Relaxed structures from a DFT study of CH2C(C)C(C)CH2 adsorbed on Ru(0001) precovered with 11.8 O per nm²

They can include metastable forms and reference structures, such as a clean host or a free molecule. Learned potentials proposed many of the starting structures, and made any amorphous part.

A slab (C6H4O12Ru64), relaxed in rev-vdW-DF2 with the first 32 atoms held:
86
Lattice="10.8425 0 0 -5.4212 9.3898 0 0 0 25" pbc="T T F"
Ru 0 1.565 6
Ru 2.711 1.565 6
Ru 5.421 1.565 6
Ru 8.132 1.565 6
Ru -1.355 3.912 6
Ru 1.355 3.912 6
Ru 4.066 3.912 6
Ru 6.777 3.912 6
Ru -2.711 6.26 6
Ru 0 6.26 6
Ru 2.711 6.26 6
Ru 5.421 6.26 6
Ru -4.066 8.607 6
Ru -1.355 8.607 6
Ru 1.355 8.607 6
Ru 4.066 8.607 6
Ru 1.355 0.783 8.138
Ru 4.066 0.783 8.138
Ru 6.777 0.783 8.138
Ru 9.487 0.783 8.138
Ru 0 3.13 8.138
Ru 2.711 3.13 8.138
Ru 5.421 3.13 8.138
Ru 8.132 3.13 8.138
Ru -1.355 5.477 8.138
Ru 1.355 5.477 8.138
Ru 4.066 5.477 8.138
Ru 6.777 5.477 8.138
Ru -2.711 7.825 8.138
Ru 0 7.825 8.138
Ru 2.711 7.825 8.138
Ru 5.421 7.825 8.138
Ru 2.708 6.265 10.239
Ru -4.032 8.63 10.237
Ru -1.365 8.601 10.246
Ru 1.354 8.612 10.237
Ru -0.007 1.564 10.277
Ru 2.698 1.577 10.258
Ru 5.418 1.575 10.315
Ru 8.133 1.571 10.257
Ru -1.364 3.902 10.259
Ru 1.349 3.905 10.259
Ru 4.062 3.909 10.255
Ru 6.776 3.914 10.264
Ru 5.414 6.235 10.279
Ru -2.724 6.275 10.255
Ru -0.009 6.27 10.304
Ru 4.034 8.624 10.282
Ru 4.1 0.808 12.416
Ru 6.76 0.805 12.418
Ru 5.427 3.105 12.431
Ru -1.339 5.502 12.426
Ru 1.315 5.492 12.417
Ru -0.001 7.82 12.396
Ru 5.428 7.825 12.393
Ru 1.354 0.797 12.495
Ru 2.732 3.118 12.478
Ru 8.105 3.11 12.492
Ru -0.009 3.154 12.473
Ru 4.052 5.492 12.497
Ru -2.679 7.798 12.476
Ru 2.697 7.8 12.471
Ru 9.477 0.75 12.572
Ru 6.764 5.498 12.58
O 0.011 1.603 13.728
O 2.786 1.551 13.695
O 8.047 1.552 13.742
O 6.734 3.845 13.729
O 4.102 3.869 13.69
O -1.349 3.966 13.673
O 1.343 3.958 13.672
O 2.602 6.242 13.707
O -2.612 6.268 13.739
C 4.114 8.51 13.738
O -4.051 8.597 13.663
O -1.287 8.634 13.66
O 1.299 8.618 13.659
C 5.376 6.353 13.752
C 5.103 6.775 15.121
C 4.333 8.069 15.112
H 8.808 0.325 16.048
H 6.107 5.176 16.076
C 5.531 6.093 16.199
C 3.915 8.771 16.182
H 5.324 6.435 17.213
H 4.095 8.425 17.2

A slab (C6H4O12Ru64), relaxed in rev-vdW-DF2 with the first 32 atoms held:
86
Lattice="10.8425 0 0 -5.4212 9.3898 0 0 0 25" pbc="T T F"
Ru 0 1.565 6
Ru 2.711 1.565 6
Ru 5.421 1.565 6
Ru 8.132 1.565 6
Ru -1.355 3.912 6
Ru 1.355 3.912 6
Ru 4.066 3.912 6
Ru 6.777 3.912 6
Ru -2.711 6.26 6
Ru 0 6.26 6
Ru 2.711 6.26 6
Ru 5.421 6.26 6
Ru -4.066 8.607 6
Ru -1.355 8.607 6
Ru 1.355 8.607 6
Ru 4.066 8.607 6
Ru 1.355 0.783 8.138
Ru 4.066 0.783 8.138
Ru 6.777 0.783 8.138
Ru 9.487 0.783 8.138
Ru 0 3.13 8.138
Ru 2.711 3.13 8.138
Ru 5.421 3.13 8.138
Ru 8.132 3.13 8.138
Ru -1.355 5.477 8.138
Ru 1.355 5.477 8.138
Ru 4.066 5.477 8.138
Ru 6.777 5.477 8.138
Ru -2.711 7.825 8.138
Ru 0 7.825 8.138
Ru 2.711 7.825 8.138
Ru 5.421 7.825 8.138
Ru 2.708 1.579 10.25
Ru -1.35 8.606 10.246
Ru -0.01 1.562 10.257
Ru 5.415 1.572 10.311
Ru 8.135 1.573 10.259
Ru -1.37 3.913 10.274
Ru 1.357 3.915 10.284
Ru 4.057 3.908 10.255
Ru 6.779 3.916 10.262
Ru 5.419 6.223 10.252
Ru -2.722 6.262 10.254
Ru -0.003 6.267 10.284
Ru 2.706 6.262 10.265
Ru -4.043 8.631 10.262
Ru 1.343 8.612 10.251
Ru 4.03 8.633 10.256
Ru 5.432 7.83 12.319
Ru 1.344 0.747 12.419
Ru 4.074 0.792 12.4
Ru 6.755 0.8 12.424
Ru 5.421 3.106 12.427
Ru -2.748 7.83 12.413
Ru 9.515 0.745 12.542
Ru -0.008 3.118 12.499
Ru 2.736 3.116 12.478
Ru 8.107 3.117 12.487
Ru -1.373 5.481 12.501
Ru 1.355 5.479 12.492
Ru 4.072 5.491 12.499
Ru 6.761 5.525 12.54
Ru 2.724 7.825 12.496
Ru -0.004 7.858 12.478
O 0.058 1.524 13.727
O 2.734 1.5 13.66
O 8.066 1.55 13.709
O -1.38 3.899 13.704
O 1.374 3.896 13.688
O 4.113 3.857 13.702
O 6.729 3.865 13.709
O -2.719 6.335 13.731
O -0.006 6.288 13.688
O 2.696 6.254 13.726
C 5.426 6.423 13.727
C 4.209 8.53 13.726
O -1.403 8.665 13.656
O 1.33 8.679 13.697
C 5.194 6.826 15.108
C 4.438 8.125 15.108
H 8.95 0.405 16.038
H 6.205 5.215 16.038
C 5.646 6.14 16.175
C 4.056 8.851 16.175
H 5.477 6.491 17.193
H 4.268 8.525 17.193

A slab (C6H4O12Ru64), relaxed in rev-vdW-DF2 with the first 32 atoms held:
86
Lattice="10.8425 0 0 -5.4212 9.3898 0 0 0 25" pbc="T T F"
Ru 0 1.565 6
Ru 2.711 1.565 6
Ru 5.421 1.565 6
Ru 8.132 1.565 6
Ru -1.355 3.912 6
Ru 1.355 3.912 6
Ru 4.066 3.912 6
Ru 6.777 3.912 6
Ru -2.711 6.26 6
Ru 0 6.26 6
Ru 2.711 6.26 6
Ru 5.421 6.26 6
Ru -4.066 8.607 6
Ru -1.355 8.607 6
Ru 1.355 8.607 6
Ru 4.066 8.607 6
Ru 1.355 0.783 8.138
Ru 4.066 0.783 8.138
Ru 6.777 0.783 8.138
Ru 9.487 0.783 8.138
Ru 0 3.13 8.138
Ru 2.711 3.13 8.138
Ru 5.421 3.13 8.138
Ru 8.132 3.13 8.138
Ru -1.355 5.477 8.138
Ru 1.355 5.477 8.138
Ru 4.066 5.477 8.138
Ru 6.777 5.477 8.138
Ru -2.711 7.825 8.138
Ru 0 7.825 8.138
Ru 2.711 7.825 8.138
Ru 5.421 7.825 8.138
Ru 6.779 3.905 10.235
Ru -4.042 8.634 10.225
Ru -1.347 8.599 10.241
Ru -0.006 1.56 10.271
Ru 2.697 1.581 10.267
Ru 5.419 1.569 10.309
Ru 8.129 1.577 10.261
Ru -1.377 3.907 10.26
Ru 1.355 3.912 10.286
Ru 4.056 3.912 10.258
Ru 5.409 6.243 10.262
Ru -2.732 6.266 10.306
Ru -0.005 6.278 10.259
Ru 2.702 6.261 10.253
Ru 1.339 8.613 10.252
Ru 4.04 8.624 10.287
Ru 4.093 0.796 12.424
Ru 6.753 0.8 12.416
Ru 5.43 3.114 12.426
Ru -1.4 5.496 12.408
Ru -2.71 7.797 12.416
Ru 5.453 7.819 12.382
Ru 1.345 0.804 12.505
Ru -0.023 3.124 12.496
Ru 2.74 3.12 12.476
Ru 8.094 3.153 12.479
Ru 1.339 5.479 12.49
Ru 4.063 5.501 12.498
Ru 6.771 5.503 12.49
Ru -0.032 7.843 12.464
Ru 2.716 7.816 12.493
Ru 9.486 0.755 12.573
O 2.793 1.557 13.689
O 8.037 1.58 13.712
O 1.364 3.9 13.681
O 4.115 3.872 13.688
O 6.747 3.915 13.714
O -1.409 3.978 13.678
O -0.087 6.275 13.673
O 2.678 6.25 13.73
C 5.45 6.354 13.738
C 4.142 8.512 13.736
O -4.028 8.566 13.662
O -1.378 8.625 13.672
O 1.313 8.663 13.678
O 0.001 1.584 13.761
C 5.148 6.769 15.107
C 4.393 8.073 15.105
H 8.914 0.348 16.053
H 6.074 5.125 16.064
C 5.513 6.051 16.186
C 4.017 8.791 16.18
H 5.262 6.368 17.198
H 4.228 8.456 17.196

A slab (C6H4O12Ru64), relaxed in rev-vdW-DF2 with the first 32 atoms held:
86
Lattice="10.8425 0 0 -5.4212 9.3898 0 0 0 25" pbc="T T F"
Ru 0 1.565 6
Ru 2.711 1.565 6
Ru 5.421 1.565 6
Ru 8.132 1.565 6
Ru -1.355 3.912 6
Ru 1.355 3.912 6
Ru 4.066 3.912 6
Ru 6.777 3.912 6
Ru -2.711 6.26 6
Ru 0 6.26 6
Ru 2.711 6.26 6
Ru 5.421 6.26 6
Ru -4.066 8.607 6
Ru -1.355 8.607 6
Ru 1.355 8.607 6
Ru 4.066 8.607 6
Ru 1.355 0.783 8.138
Ru 4.066 0.783 8.138
Ru 6.777 0.783 8.138
Ru 9.487 0.783 8.138
Ru 0 3.13 8.138
Ru 2.711 3.13 8.138
Ru 5.421 3.13 8.138
Ru 8.132 3.13 8.138
Ru -1.355 5.477 8.138
Ru 1.355 5.477 8.138
Ru 4.066 5.477 8.138
Ru 6.777 5.477 8.138
Ru -2.711 7.825 8.138
Ru 0 7.825 8.138
Ru 2.711 7.825 8.138
Ru 5.421 7.825 8.138
Ru 4.056 3.902 10.229
Ru -4.036 8.634 10.243
Ru 1.338 8.612 10.228
Ru -0.001 1.562 10.271
Ru 2.696 1.582 10.267
Ru 5.419 1.573 10.309
Ru 8.133 1.571 10.264
Ru -1.371 3.91 10.283
Ru 1.362 3.902 10.261
Ru 6.779 3.916 10.267
Ru 5.413 6.242 10.256
Ru -2.717 6.268 10.272
Ru -0.012 6.28 10.263
Ru 2.711 6.267 10.28
Ru -1.352 8.595 10.266
Ru 4.045 8.62 10.259
Ru 4.105 0.808 12.411
Ru 6.764 0.789 12.428
Ru 5.419 3.117 12.429
Ru 1.379 5.492 12.397
Ru 4.049 5.503 12.416
Ru 2.724 7.801 12.415
Ru 5.404 7.814 12.39
Ru 1.35 0.801 12.5
Ru -0.001 3.121 12.496
Ru 8.095 3.109 12.489
Ru 2.737 3.154 12.465
Ru -1.365 5.48 12.496
Ru -2.697 7.812 12.497
Ru 0.031 7.844 12.466
Ru 9.495 0.749 12.579
Ru 6.755 5.499 12.575
O 2.8 1.578 13.675
O 8.044 1.551 13.727
O 6.721 3.844 13.727
O -1.373 3.901 13.684
O 4.081 3.94 13.675
O 1.401 3.977 13.67
O 0.079 6.271 13.667
C 5.313 6.336 13.732
C 4.08 8.471 13.736
O -4.079 8.598 13.666
O 1.387 8.609 13.674
O -1.302 8.683 13.675
O 0.024 1.581 13.76
O -2.686 6.274 13.758
C 5.03 6.725 15.107
C 4.272 8.025 15.109
H 8.752 0.278 16.057
H 6.01 5.103 16.052
C 5.435 6.019 16.18
C 3.844 8.715 16.184
H 5.208 6.345 17.196
H 4.003 8.347 17.198
